Relaxed structures from a DFT study of these cases:
- the reaction Hf(NMe2)4 → Hf(NMe2)3* + NMe2* (Hf(NMe2)4 = tetrakis(dimethylamido)hafnium) on amorphous WO3 with 4.1 OH per nm² (a model of tungsten's native oxide)
- the reaction O-H* + Hf(NMe2)4 → O-Hf(NMe2)3* + HNMe2 (with further changes of bonds; Hf(NMe2)4 = tetrakis(dimethylamido)hafnium) on amorphous WO3 with 4.1 OH per nm² (a model of tungsten's native oxide)
- tetrakis(dimethylamido)hafnium adsorbed on amorphous WO3 with 4.1 OH per nm² (a model of tungsten's native oxide)
- the reaction Hf(NMe2)4 → HfC8H24N4(H2)* (in which the surface's O-H bond parts, with what it took from the surface in brackets; Hf(NMe2)4 = tetrakis(dimethylamido)hafnium) on amorphous WO3 with 4.1 OH per nm² (a model of tungsten's native oxide)

They can include metastable forms and reference structures, such as a clean host or a free molecule. Learned potentials proposed many of the starting structures, and made any amorphous part.

A slab (C8H30HfN4O75W24), relaxed in r2SCAN+rVV10 with the first 41 atoms held:
142
Lattice="13 0 0 -6.5 11.2583 0 0 0 32.5" pbc="T T F"
O 9.265 6.312 6
O 4.03 7.802 6.834
O 5.082 1.396 6.901
O 6.802 7.093 6.996
W 8.525 6.497 7.505
O 9.619 2.319 7.848
W 5.19 7.299 7.954
O -4.59 11.031 8.09
O 8.461 4.839 8.161
O -3.351 7.589 8.39
W 5.209 1.922 8.495
O -0.436 8.037 8.542
O 4.078 3.421 8.591
O 6.772 2.964 8.651
O 0 2.267 8.779
O 4.562 5.848 8.786
O 1.914 5.646 9.039
W 8.707 3.062 9.056
O 5.324 8.605 9.173
O 6.236 0.538 9.312
O -2.498 9.728 9.434
O 3.776 1.086 9.534
O 7.17 6.813 9.628
W -1.751 8.041 9.59
W 3.144 4.679 9.686
W -3.952 10.958 9.659
O -5.116 9.355 10.006
O -2.032 6.262 10.066
O 8.383 1.628 10.191
O 9.856 3.882 10.182
O 2.038 3.284 10.321
W 0.402 2.379 10.408
O 1.269 0.734 10.642
W 6.707 8.163 10.662
O -0.513 4.042 10.75
W 7.045 0.512 11.014
O 11.819 1.503 11.228
O 2.555 7.682 11.188
O 1.342 10.29 11.179
O 3.686 5.254 11.292
O -0.996 8.367 11.286
O 5.66 9.821 11.29
W -1.92 4.943 11.44
O 5.272 7.293 11.633
O 5.405 0.175 11.782
O -3.473 10.387 11.762
O 9.238 5.707 12.012
O 7.746 7.872 12.21
W 5.109 11.233 12.191
O -0.988 6.108 12.424
W 3.58 7.049 12.373
O 7.301 1.662 12.537
O 3.248 1.665 12.619
O 0.589 2.715 12.737
O 3.451 11 12.729
O 10.649 3.723 12.763
W 3.848 0.12 12.986
W -0.666 8.207 13.175
W 8.794 6.797 13.344
O -2.695 7.705 13.33
O 1.045 8.828 13.321
O 2.313 6.126 13.538
O 3.632 8.491 13.538
O 6.142 11.229 13.599
O -1.366 9.696 13.733
O 4.625 5.845 14.068
O 7.272 5.891 14.057
O 5.311 0.945 14.242
W 6.815 1.889 14.329
O 2.583 3.624 14.301
O 8.702 2.872 14.436
W 0.751 3.224 14.397
O 6.133 3.497 14.357
W 2.462 9.842 14.393
O 7.974 0.063 14.51
O -3.785 10.887 14.481
O -0.719 4.274 14.649
O 9.73 5.435 14.598
O 11.133 1.865 14.666
W 10.241 3.688 14.674
H -0.724 6.225 14.692
O -0.495 7.173 14.736
O -4.695 8.191 14.906
W 3.041 5.306 15.094
O 4.061 10.539 15.289
O 0.588 1.77 15.395
W 6.069 5.484 15.405
W 11.933 0.485 15.623
O 1.961 9.018 15.82
W -4.423 9.695 15.789
O 1.368 4.564 16.014
O 6.885 10.557 16.002
O 4.407 4.636 16.118
H 2.29 7.616 16.128
O 2.738 6.714 16.209
O 6.008 6.969 16.229
O 7.069 1.843 16.25
H 3.244 2.017 16.28
O 10.41 3.598 16.539
H 0.77 5.169 16.469
H 7.553 1.111 16.647
O 7.113 4.55 16.63
O -2.83 9.535 16.562
H 7.212 3.571 16.65
H 4.569 0.983 16.827
H -0.587 9.239 16.895
H 10.772 2.825 17.012
O 11.54 1.044 17.202
C 3.733 1.596 17.166
H 0.563 10.425 17.532
H 1.196 2.127 17.616
H 7.889 6.902 17.644
H -3.44 7.472 17.609
H 4.135 2.43 17.754
N -4.901 9.019 17.776
C -0.134 9.616 17.81
N 2.797 0.798 17.95
H 6.012 8.646 17.888
C 8.577 7.643 18.055
H 0.491 8.82 18.243
C 1.688 1.599 18.438
C 6.786 9.219 18.403
H 6.509 10.272 18.382
Hf -3.167 10.227 18.637
N -1.13 10.083 18.742
H 0.931 0.978 18.922
H 8.642 7.485 19.138
H 2.032 2.351 19.162
H 6.834 8.892 19.446
H 6.681 0.199 19.672
C -0.494 10.627 19.931
H 0.111 9.87 20.452
N -3.696 9.906 20.591
H -1.233 11.009 20.639
H -2.193 8.441 20.788
H -5.308 11.246 20.788
C -3.004 8.892 21.367
C -4.768 10.493 21.364
H -3.685 8.086 21.68
H -5.499 9.738 21.693
H -2.563 9.315 22.282
H -4.384 10.984 22.271

A slab (C8H30HfN4O75W24), relaxed in r2SCAN+rVV10 with the first 41 atoms held:
142
Lattice="13 0 0 -6.5 11.2583 0 0 0 32.5" pbc="T T F"
O 9.265 6.312 6
O 4.03 7.802 6.834
O 5.082 1.396 6.901
O 6.802 7.093 6.996
W 8.525 6.497 7.505
O 9.619 2.319 7.848
W 5.19 7.299 7.954
O -4.59 11.031 8.09
O 8.461 4.839 8.161
O -3.351 7.589 8.39
W 5.209 1.922 8.495
O -0.436 8.037 8.542
O 4.078 3.421 8.591
O 6.772 2.964 8.651
O 0 2.267 8.779
O 4.562 5.848 8.786
O 1.914 5.646 9.039
W 8.707 3.062 9.056
O 5.324 8.605 9.173
O 6.236 0.538 9.312
O -2.498 9.728 9.434
O 3.776 1.086 9.534
O 7.17 6.813 9.628
W -1.751 8.041 9.59
W 3.144 4.679 9.686
W -3.952 10.958 9.659
O -5.116 9.355 10.006
O -2.032 6.262 10.066
O 8.383 1.628 10.191
O 9.856 3.882 10.182
O 2.038 3.284 10.321
W 0.402 2.379 10.408
O 1.269 0.734 10.642
W 6.707 8.163 10.662
O -0.513 4.042 10.75
W 7.045 0.512 11.014
O 11.819 1.503 11.228
O 2.555 7.682 11.188
O 1.342 10.29 11.179
O 3.686 5.254 11.292
O -0.996 8.367 11.286
O 5.704 9.841 11.324
W -1.937 4.925 11.447
O 5.278 7.307 11.646
O 5.35 0.186 11.724
O -3.512 10.418 11.79
O 9.232 5.713 12.047
O 7.753 7.888 12.196
W 5.116 11.231 12.229
O -1.02 6.112 12.442
W 3.57 7.026 12.367
O 7.269 1.634 12.487
O 3.227 1.725 12.619
O 3.479 10.915 12.733
O 10.668 3.738 12.785
W 3.888 0.193 12.937
O 0.648 2.832 12.889
W -0.763 8.145 13.171
O 2.369 5.956 13.385
W 8.714 6.798 13.361
O -2.734 7.701 13.417
O 0.972 8.581 13.478
O 3.531 8.427 13.606
O -1.376 9.7 13.655
O 6.091 11.209 13.699
O 4.652 5.914 14.119
O 7.254 5.884 14.062
O 5.269 0.94 14.238
O 8.589 2.998 14.215
W 6.755 1.976 14.327
O 6.006 3.556 14.275
O 1.415 11.157 14.317
W 2.369 9.717 14.499
O -3.747 10.93 14.525
W 0.712 3.221 14.575
O 10.857 1.732 14.69
W 10.119 3.728 14.691
O 9.722 5.493 14.678
O -0.671 7.125 14.847
O 8.177 8.227 14.83
O 2.539 3.453 14.914
O -0.947 3.995 14.855
H -1.486 6.606 14.961
W 3.07 5.357 15.087
H 0.4 5.829 15.081
O 1.029 5.11 15.355
O 3.922 10.42 15.364
O 0.365 1.735 15.535
W 6.066 5.436 15.494
W -4.695 9.822 15.599
W 11.717 0.497 15.666
O 7.211 1.836 16.036
O 1.698 9.139 16.046
O 2.799 6.704 16.13
O 6.665 10.45 16.127
O 4.454 4.664 16.193
H -0.758 10.041 16.18
O 6.136 6.903 16.358
H 7.309 3.452 16.49
O 10.043 3.469 16.545
O 7.189 4.437 16.576
H 5.069 0.336 16.661
H 0.904 6.812 16.795
H 7.35 0.315 16.985
H 10.393 2.685 17.008
O -3.777 9.593 17.024
C -0.948 10.691 17.037
O 11.285 1.017 17.249
H -1.391 7.591 17.25
H -1.154 5.839 17.401
H 4.099 7.924 17.46
N 0.587 7.004 17.747
H -1.623 10.202 17.735
N 0.334 11.037 17.704
C -0.877 6.813 17.816
H 5.146 9.279 17.87
Hf 1.347 9.097 18.154
H 1.028 5.011 18.324
C 4.376 8.607 18.262
H 6.114 1.642 18.38
H 2.358 6.163 18.535
C 1.279 6.033 18.621
N 3.221 9.358 18.735
C 6.61 0.76 18.788
H -1.19 6.857 18.856
H 4.824 8.023 19.077
H 7.57 1.061 19.205
H 4.252 11.113 19.272
H -1.6 9.241 19.445
H 5.999 0.315 19.569
H 0.965 6.2 19.65
C 3.579 10.372 19.714
N 0.433 8.983 19.997
H 2.69 10.891 20.085
C -0.977 9.082 20.326
H 4.081 9.919 20.58
H -1.338 8.168 20.82
H 2.231 8.529 21.01
H -1.169 9.909 21.026
C 1.174 8.691 21.216
H 0.783 7.786 21.704
H 1.086 9.509 21.946

A slab (C8H30HfN4O75W24), relaxed in r2SCAN+rVV10 with the first 41 atoms held:
142
Lattice="13 0 0 -6.5 11.2583 0 0 0 32.5" pbc="T T F"
O 9.265 6.312 6
O 4.03 7.802 6.834
O 5.082 1.396 6.901
O 6.802 7.093 6.996
W 8.525 6.497 7.505
O 9.619 2.319 7.848
W 5.19 7.299 7.954
O -4.59 11.031 8.09
O 8.461 4.839 8.161
O -3.351 7.589 8.39
W 5.209 1.922 8.495
O -0.436 8.037 8.542
O 4.078 3.421 8.591
O 6.772 2.964 8.651
O 0 2.267 8.779
O 4.562 5.848 8.786
O 1.914 5.646 9.039
W 8.707 3.062 9.056
O 5.324 8.605 9.173
O 6.236 0.538 9.312
O -2.498 9.728 9.434
O 3.776 1.086 9.534
O 7.17 6.813 9.628
W -1.751 8.041 9.59
W 3.144 4.679 9.686
W -3.952 10.958 9.659
O -5.116 9.355 10.006
O -2.032 6.262 10.066
O 8.383 1.628 10.191
O 9.856 3.882 10.182
O 2.038 3.284 10.321
W 0.402 2.379 10.408
O 1.269 0.734 10.642
W 6.707 8.163 10.662
O -0.513 4.042 10.75
W 7.045 0.512 11.014
O 11.819 1.503 11.228
O 2.555 7.682 11.188
O 1.342 10.29 11.179
O 3.686 5.254 11.292
O -0.996 8.367 11.286
O 5.675 9.817 11.311
W -1.928 4.942 11.453
O 5.286 7.277 11.635
O 5.39 0.205 11.765
O -3.483 10.393 11.771
O 9.27 5.76 12.047
O 7.762 7.882 12.195
W 5.12 11.233 12.204
O -0.986 6.109 12.439
W 3.588 7.033 12.354
O 7.311 1.65 12.533
O 3.22 1.643 12.729
O 3.472 10.965 12.74
O 0.671 2.865 12.784
O 10.623 3.736 12.771
W 3.859 0.093 13.007
W -0.66 8.162 13.176
W 8.767 6.837 13.381
O 1.048 8.683 13.358
O 2.398 6.025 13.486
O -2.678 7.687 13.47
O 12.645 0.002 13.618
O 3.637 8.448 13.557
O -1.326 9.693 13.653
O 4.688 5.807 14.091
O 7.29 5.852 14.053
O 5.351 0.9 14.234
W 6.845 1.858 14.33
O 8.667 2.866 14.392
O 6.12 3.449 14.393
W 2.509 9.795 14.439
W 0.755 3.305 14.462
O 1.489 11.254 14.487
O -3.669 10.786 14.55
O 11.017 1.79 14.71
O 2.639 3.519 14.679
W 10.2 3.696 14.705
O -0.859 4.123 14.722
O 9.706 5.441 14.662
O -0.511 7.18 14.841
O 8.181 8.273 14.808
W 3.137 5.304 15.11
H -1.347 6.753 15.083
O 4.072 10.462 15.326
O 0.495 1.836 15.42
W 6.133 5.409 15.446
H 0.539 5.823 15.402
O 1.154 5.063 15.539
W 11.905 0.489 15.644
O 1.954 8.97 15.846
W -4.438 9.671 15.864
O 6.888 10.578 16.012
H 3.472 1.629 16.17
O 7.125 1.77 16.249
O 4.478 4.621 16.185
H 2.416 7.564 16.196
O 2.959 6.723 16.251
O 6.099 6.891 16.272
H 4.632 0.343 16.505
H 7.654 1.048 16.603
H 7.339 3.502 16.636
O 10.26 3.535 16.574
O 7.224 4.479 16.633
O -2.882 9.032 16.572
H -0.544 9.671 16.853
C 3.862 0.969 16.953
H 10.658 2.775 17.037
H 8.725 6.898 17.075
O 11.509 1.008 17.236
N 2.792 0.141 17.525
H 1.304 1.648 17.464
H 4.329 1.592 17.725
N 7.898 8.786 17.666
C -0.089 9.6 17.841
H 5.823 8.453 17.88
H 0.478 8.662 17.876
C 8.413 7.443 17.965
H 0.642 10.415 17.952
C 1.803 0.998 18.184
H 6.351 10.095 18.247
C 6.618 9.047 18.335
H 7.659 6.859 18.491
H -3.694 7.428 18.647
Hf -3.095 9.659 18.566
H 1.039 0.406 18.688
H 2.289 1.639 18.93
N -1.084 9.647 18.899
H 6.69 8.8 19.397
H 0.164 8.592 20.237
C -0.431 9.515 20.189
H 3.548 0.131 20.301
N -3.84 9.47 20.446
H 0.259 10.351 20.373
H 8.261 7.647 20.925
H -1.16 9.484 20.999
C -3.532 10.77 21.015
H 2.067 0.09 21.263
C -4.529 8.616 21.377
H 7.515 9.051 21.706
H -2.906 10.697 21.915
H -3.927 8.441 22.281

A slab (C8H30HfN4O75W24), relaxed in r2SCAN+rVV10 with the first 41 atoms held:
142
Lattice="13 0 0 -6.5 11.2583 0 0 0 32.5" pbc="T T F"
O 9.265 6.312 6
O 4.03 7.802 6.834
O 5.082 1.396 6.901
O 6.802 7.093 6.996
W 8.525 6.497 7.505
O 9.619 2.319 7.848
W 5.19 7.299 7.954
O -4.59 11.031 8.09
O 8.461 4.839 8.161
O -3.351 7.589 8.39
W 5.209 1.922 8.495
O -0.436 8.037 8.542
O 4.078 3.421 8.591
O 6.772 2.964 8.651
O 0 2.267 8.779
O 4.562 5.848 8.786
O 1.914 5.646 9.039
W 8.707 3.062 9.056
O 5.324 8.605 9.173
O 6.236 0.538 9.312
O -2.498 9.728 9.434
O 3.776 1.086 9.534
O 7.17 6.813 9.628
W -1.751 8.041 9.59
W 3.144 4.679 9.686
W -3.952 10.958 9.659
O -5.116 9.355 10.006
O -2.032 6.262 10.066
O 8.383 1.628 10.191
O 9.856 3.882 10.182
O 2.038 3.284 10.321
W 0.402 2.379 10.408
O 1.269 0.734 10.642
W 6.707 8.163 10.662
O -0.513 4.042 10.75
W 7.045 0.512 11.014
O 11.819 1.503 11.228
O 2.555 7.682 11.188
O 1.342 10.29 11.179
O 3.686 5.254 11.292
O -0.996 8.367 11.286
O 5.69 9.834 11.324
W -1.923 4.937 11.441
O 5.275 7.295 11.648
O 5.372 0.184 11.753
O -3.508 10.397 11.804
O 9.238 5.715 12.026
O 7.746 7.87 12.196
W 5.13 11.239 12.226
O -1.006 6.117 12.444
W 3.581 7.02 12.353
O 7.239 1.67 12.514
O 3.253 1.685 12.675
O 3.477 10.957 12.723
O 10.652 3.74 12.784
O 0.652 2.85 12.885
W 3.896 0.137 12.96
W -0.72 8.149 13.176
W 8.738 6.789 13.351
O -2.728 7.685 13.436
O 0.996 8.664 13.358
O 2.395 5.994 13.495
O 3.581 8.434 13.573
O -1.383 9.686 13.665
O 6.134 11.22 13.675
O 4.677 5.839 14.135
O 7.263 5.857 14.071
O 5.323 0.908 14.269
W 6.813 1.891 14.33
O 8.627 2.909 14.308
O 6.082 3.471 14.407
W 2.42 9.762 14.427
O 1.442 11.248 14.428
W 0.73 3.259 14.567
O -3.704 10.899 14.566
O 10.941 1.767 14.658
W 10.159 3.712 14.682
O 9.7 5.463 14.653
O 2.613 3.498 14.774
O -0.896 4.071 14.811
O -0.584 7.164 14.842
O 8.151 8.227 14.813
H -1.392 6.662 15.037
W 3.11 5.309 15.129
O 3.977 10.462 15.332
H 0.497 5.813 15.411
O 0.434 1.772 15.512
W 6.113 5.462 15.503
O 1.119 5.062 15.554
W -4.683 9.795 15.609
W 11.759 0.509 15.652
O 1.848 8.98 15.849
O 6.703 10.465 16.108
O 7.184 1.813 16.214
O 4.468 4.673 16.224
O 2.906 6.738 16.249
H 2.336 7.556 16.209
O 6.134 6.944 16.331
H -0.453 10.499 16.391
O 10.144 3.496 16.537
H 7.557 1.02 16.616
H 7.338 3.522 16.649
O 7.212 4.497 16.642
H -3.488 6.182 16.939
H 10.55 2.776 17.053
O -3.816 9.504 17.074
O 11.346 1.05 17.226
H 4.605 1.164 17.151
H -1.061 6.147 17.517
H -0.222 9.145 17.493
C -0.339 10.233 17.454
H 0.619 10.656 17.815
C -3.663 6.519 17.972
H 8.408 7.095 17.979
C 4.793 0.828 18.182
N -1.46 10.665 18.247
C -1.338 6.519 18.518
N -2.556 7.291 18.485
H 5.647 1.412 18.558
H 9.168 5.61 18.567
H 7.162 8.894 18.708
H 3.92 1.092 18.785
H -0.507 7.113 18.905
Hf -2.691 9.272 19.067
H 6.674 10.547 19.113
H -1.441 5.631 19.162
C 7.193 9.653 19.491
N -4.449 9.948 19.889
H 6.603 9.274 20.339
H -0.012 10.329 20.472
H 1.592 0.615 20.642
N -1.605 9.025 20.825
C -4.41 10.94 20.944
C -0.364 9.633 21.234
H -3.377 11.175 21.217
H 0.419 8.877 21.408
H -3.036 7.647 21.501
C -2.093 8.097 21.819
H -4.916 10.582 21.853
H -1.374 7.283 22
H -0.477 10.184 22.181
H -2.264 8.595 22.786

A slab (C8H30HfN4O75W24), relaxed in r2SCAN+rVV10 with the first 41 atoms held:
142
Lattice="13 0 0 -6.5 11.2583 0 0 0 32.5" pbc="T T F"
O 9.265 6.312 6
O 4.03 7.802 6.834
O 5.082 1.396 6.901
O 6.802 7.093 6.996
W 8.525 6.497 7.505
O 9.619 2.319 7.848
W 5.19 7.299 7.954
O -4.59 11.031 8.09
O 8.461 4.839 8.161
O -3.351 7.589 8.39
W 5.209 1.922 8.495
O -0.436 8.037 8.542
O 4.078 3.421 8.591
O 6.772 2.964 8.651
O 0 2.267 8.779
O 4.562 5.848 8.786
O 1.914 5.646 9.039
W 8.707 3.062 9.056
O 5.324 8.605 9.173
O 6.236 0.538 9.312
O -2.498 9.728 9.434
O 3.776 1.086 9.534
O 7.17 6.813 9.628
W -1.751 8.041 9.59
W 3.144 4.679 9.686
W -3.952 10.958 9.659
O -5.116 9.355 10.006
O -2.032 6.262 10.066
O 8.383 1.628 10.191
O 9.856 3.882 10.182
O 2.038 3.284 10.321
W 0.402 2.379 10.408
O 1.269 0.734 10.642
W 6.707 8.163 10.662
O -0.513 4.042 10.75
W 7.045 0.512 11.014
O 11.819 1.503 11.228
O 2.555 7.682 11.188
O 1.342 10.29 11.179
O 3.686 5.254 11.292
O -0.996 8.367 11.286
O 5.66 9.82 11.289
W -1.921 4.943 11.44
O 5.273 7.292 11.633
O 5.403 0.177 11.781
O -3.474 10.381 11.769
O 9.24 5.713 12.017
O 7.747 7.874 12.211
W 5.111 11.232 12.191
O -0.989 6.107 12.423
W 3.58 7.05 12.373
O 7.306 1.665 12.531
O 3.236 1.652 12.638
O 0.582 2.713 12.733
O 3.454 10.998 12.729
O 10.647 3.724 12.764
W 3.852 0.111 12.992
W -0.66 8.202 13.176
W 8.793 6.804 13.349
O -2.693 7.707 13.342
O 1.051 8.824 13.321
O 2.309 6.13 13.535
O 3.636 8.49 13.539
O 6.145 11.229 13.598
O -1.354 9.694 13.735
O 4.619 5.84 14.062
O 7.272 5.895 14.062
O 5.324 0.944 14.228
W 6.824 1.893 14.325
O 2.573 3.629 14.286
O 8.703 2.869 14.441
W 0.746 3.222 14.393
O 6.136 3.499 14.351
W 2.465 9.844 14.391
O 7.977 0.064 14.501
O -3.749 10.868 14.51
O -0.719 4.277 14.648
O 9.729 5.433 14.602
O 11.14 1.868 14.666
W 10.244 3.688 14.676
H -0.717 6.218 14.691
O -0.485 7.166 14.733
O -4.707 8.212 14.905
W 3.033 5.305 15.09
O 4.063 10.54 15.289
O 0.593 1.766 15.391
W 6.061 5.48 15.399
W 11.938 0.482 15.624
O 1.961 9.028 15.823
W -4.415 9.693 15.82
O 1.369 4.556 16.016
O 6.886 10.551 16.002
H 3.234 1.926 16.104
O 4.398 4.628 16.111
H 2.29 7.618 16.122
O 7.058 1.833 16.246
O 2.733 6.714 16.204
O 5.986 6.965 16.222
O 10.414 3.598 16.542
H 0.771 5.159 16.475
H 4.536 0.823 16.557
O 7.1 4.549 16.633
O -2.819 9.443 16.591
H 7.483 1.072 16.656
H 7.2 3.571 16.658
H -0.543 10.087 16.866
C 3.741 1.455 16.954
H 10.773 2.821 17.011
O 11.545 1.044 17.201
H -3.531 7.375 17.539
H 1.172 1.981 17.602
H 4.204 2.251 17.551
H 7.782 6.863 17.66
N 2.819 0.666 17.759
H 5.974 8.664 17.834
H 0.336 8.867 17.788
N -4.926 8.971 17.782
C -0.115 9.867 17.845
C 8.517 7.579 18.034
H 0.717 10.567 18.034
C 1.787 1.496 18.364
C 6.753 9.196 18.385
H 6.516 10.258 18.391
Hf -3.128 10.151 18.614
N -1.106 9.945 18.901
H 1.128 0.9 18.999
H 2.237 2.288 18.981
H 8.635 7.402 19.11
H 6.758 8.841 19.418
H 0.029 8.69 20.173
C -0.474 9.67 20.179
H 3.677 0.612 20.378
H 0.296 10.42 20.415
N -3.837 10.01 20.516
H -1.205 9.662 20.988
C 3.102 0.009 21.104
H 8.192 8.234 21.05
H 2.259 0.633 21.43
C -4.534 9.198 21.478
H -5.456 9.682 21.834
H -2.729 11.112 21.963
H -3.91 9.003 22.363

A slab (C8H30HfN4O75W24), relaxed in r2SCAN+rVV10 with the first 41 atoms held:
142
Lattice="13 0 0 -6.5 11.2583 0 0 0 32.5" pbc="T T F"
O 9.265 6.312 6
O 4.03 7.802 6.834
O 5.082 1.396 6.901
O 6.802 7.093 6.996
W 8.525 6.497 7.505
O 9.619 2.319 7.848
W 5.19 7.299 7.954
O -4.59 11.031 8.09
O 8.461 4.839 8.161
O -3.351 7.589 8.39
W 5.209 1.922 8.495
O -0.436 8.037 8.542
O 4.078 3.421 8.591
O 6.772 2.964 8.651
O 0 2.267 8.779
O 4.562 5.848 8.786
O 1.914 5.646 9.039
W 8.707 3.062 9.056
O 5.324 8.605 9.173
O 6.236 0.538 9.312
O -2.498 9.728 9.434
O 3.776 1.086 9.534
O 7.17 6.813 9.628
W -1.751 8.041 9.59
W 3.144 4.679 9.686
W -3.952 10.958 9.659
O -5.116 9.355 10.006
O -2.032 6.262 10.066
O 8.383 1.628 10.191
O 9.856 3.882 10.182
O 2.038 3.284 10.321
W 0.402 2.379 10.408
O 1.269 0.734 10.642
W 6.707 8.163 10.662
O -0.513 4.042 10.75
W 7.045 0.512 11.014
O 11.819 1.503 11.228
O 2.555 7.682 11.188
O 1.342 10.29 11.179
O 3.686 5.254 11.292
O -0.996 8.367 11.286
O 5.69 9.834 11.323
W -1.923 4.937 11.44
O 5.275 7.295 11.648
O 5.372 0.185 11.753
O -3.507 10.396 11.803
O 9.237 5.715 12.025
O 7.746 7.871 12.197
W 5.13 11.239 12.225
O -1.006 6.116 12.444
W 3.581 7.02 12.353
O 7.24 1.67 12.514
O 3.252 1.684 12.675
O 3.477 10.958 12.723
O 10.65 3.74 12.782
O 0.652 2.85 12.879
W 3.896 0.137 12.96
W -0.72 8.149 13.176
W 8.738 6.789 13.351
O -2.728 7.686 13.435
O 0.996 8.664 13.358
O 2.394 5.994 13.494
O 3.581 8.434 13.572
O -1.383 9.687 13.665
O 6.134 11.22 13.675
O 4.677 5.839 14.134
O 7.263 5.857 14.071
O 5.323 0.909 14.269
W 6.812 1.891 14.33
O 8.626 2.909 14.309
O 6.082 3.471 14.405
W 2.42 9.761 14.427
O 1.442 11.247 14.429
W 0.73 3.259 14.561
O -3.704 10.899 14.565
O 10.941 1.767 14.656
W 10.159 3.713 14.681
O 9.7 5.463 14.653
O 2.613 3.497 14.768
O -0.895 4.072 14.806
O -0.585 7.164 14.842
O 8.152 8.227 14.814
H -1.393 6.663 15.037
W 3.109 5.307 15.128
O 3.977 10.463 15.333
H 0.497 5.81 15.413
O 0.435 1.772 15.506
W 6.113 5.461 15.502
W 11.759 0.51 15.65
O 1.12 5.059 15.554
W -4.683 9.795 15.609
O 1.848 8.98 15.849
O 6.703 10.465 16.107
O 7.182 1.813 16.214
O 4.467 4.671 16.223
O 2.905 6.736 16.248
H 2.335 7.555 16.208
O 6.133 6.943 16.33
H -0.444 10.496 16.397
O 10.147 3.497 16.536
H 7.551 1.02 16.618
H 7.335 3.521 16.649
O 7.21 4.496 16.641
H -3.499 6.181 16.932
H 4.597 1.153 17.139
H 10.554 2.777 17.052
O -3.816 9.506 17.075
O 11.35 1.052 17.224
H -1.071 6.136 17.496
H -0.21 9.148 17.506
C -0.333 10.235 17.461
H 0.62 10.665 17.825
C -3.668 6.517 17.966
H 8.405 7.096 17.979
C 4.784 0.825 18.173
N -1.46 10.664 18.248
H 5.632 1.417 18.548
C -1.34 6.508 18.499
N -2.555 7.285 18.474
H 9.163 5.609 18.561
H 7.164 8.897 18.705
H 3.907 1.086 18.772
H -0.504 7.099 18.881
H -1.442 5.621 19.143
Hf -2.687 9.264 19.064
H 6.685 10.551 19.117
C 7.198 9.653 19.492
N -4.442 9.938 19.892
H 6.606 9.273 20.337
H -0.028 10.348 20.485
H 1.61 0.604 20.655
N -1.593 9.007 20.815
C -4.398 10.924 20.952
C -0.365 9.633 21.235
H -3.365 11.151 21.227
H 0.433 8.892 21.398
H -2.997 7.59 21.47
C -2.064 8.055 21.796
H -4.908 10.564 21.859
H -1.329 7.254 21.967
H -0.491 10.167 22.191
H -2.246 8.536 22.77

A slab (H6O75W24), relaxed in r2SCAN+rVV10 with the first 41 atoms held:
105
Lattice="13 0 0 -6.5 11.2583 0 0 0 32.5" pbc="T T F"
O 9.265 6.312 6
O 4.03 7.802 6.834
O 5.082 1.396 6.901
O 6.802 7.093 6.996
W 8.525 6.497 7.505
O 9.619 2.319 7.848
W 5.19 7.299 7.954
O -4.59 11.031 8.09
O 8.461 4.839 8.161
O -3.351 7.589 8.39
W 5.209 1.922 8.495
O -0.436 8.037 8.542
O 4.078 3.421 8.591
O 6.772 2.964 8.651
O 0 2.267 8.779
O 4.562 5.848 8.786
O 1.914 5.646 9.039
W 8.707 3.062 9.056
O 5.324 8.605 9.173
O 6.236 0.538 9.312
O -2.498 9.728 9.434
O 3.776 1.086 9.534
O 7.17 6.813 9.628
W -1.751 8.041 9.59
W 3.144 4.679 9.686
W -3.952 10.958 9.659
O -5.116 9.355 10.006
O -2.032 6.262 10.066
O 8.383 1.628 10.191
O 9.856 3.882 10.182
O 2.038 3.284 10.321
W 0.402 2.379 10.408
O 1.269 0.734 10.642
W 6.707 8.163 10.662
O -0.513 4.042 10.75
W 7.045 0.512 11.014
O 11.819 1.503 11.228
O 2.555 7.682 11.188
O 1.342 10.29 11.179
O 3.686 5.254 11.292
O -0.996 8.367 11.286
O 5.679 9.837 11.299
W -1.93 4.939 11.443
O 5.265 7.308 11.642
O 5.391 0.156 11.758
O -3.489 10.383 11.778
O 9.237 5.715 12.022
O 7.745 7.872 12.194
W 5.127 11.235 12.217
O -1 6.107 12.428
W 3.572 7.045 12.38
O 7.254 1.678 12.512
O 3.256 1.676 12.587
O 3.468 10.98 12.712
O 0.586 2.707 12.807
O 10.647 3.727 12.768
W 3.883 0.141 12.947
W -0.704 8.182 13.176
O -2.707 7.697 13.347
O 1.018 8.794 13.307
W 8.765 6.804 13.357
O 2.317 6.069 13.513
O 3.587 8.47 13.567
O -1.381 9.689 13.727
O 6.137 11.179 13.657
O 4.624 5.855 14.088
O 7.257 5.886 14.056
O 5.304 0.948 14.225
W 6.801 1.909 14.324
O 7.945 0.058 14.445
O 8.668 2.891 14.386
O 6.102 3.503 14.361
O 2.578 3.573 14.398
W 2.376 9.803 14.396
W 0.732 3.191 14.476
O -3.727 10.937 14.512
O 11.057 1.819 14.626
O 9.711 5.448 14.611
W 10.203 3.71 14.677
O -0.773 4.21 14.7
H -0.764 6.214 14.709
O -0.506 7.154 14.738
O 8.244 8.205 14.837
W 3.038 5.295 15.099
O 3.968 10.512 15.313
W 6.066 5.51 15.44
O 0.515 1.729 15.46
W 11.789 0.489 15.639
W -4.65 9.812 15.605
O 1.817 9.042 15.833
O 1.313 4.629 15.985
O 4.404 4.669 16.148
H 2.211 7.589 16.136
O 6.707 10.463 16.112
O 7.077 1.831 16.227
O 2.739 6.742 16.165
O 6.041 6.998 16.25
H 0.702 5.242 16.411
O 10.321 3.546 16.524
H 7.519 1.082 16.639
O 7.114 4.55 16.629
H 7.201 3.572 16.664
H 10.678 2.792 17.034
O -3.736 9.623 17.018
O 11.38 1.083 17.194
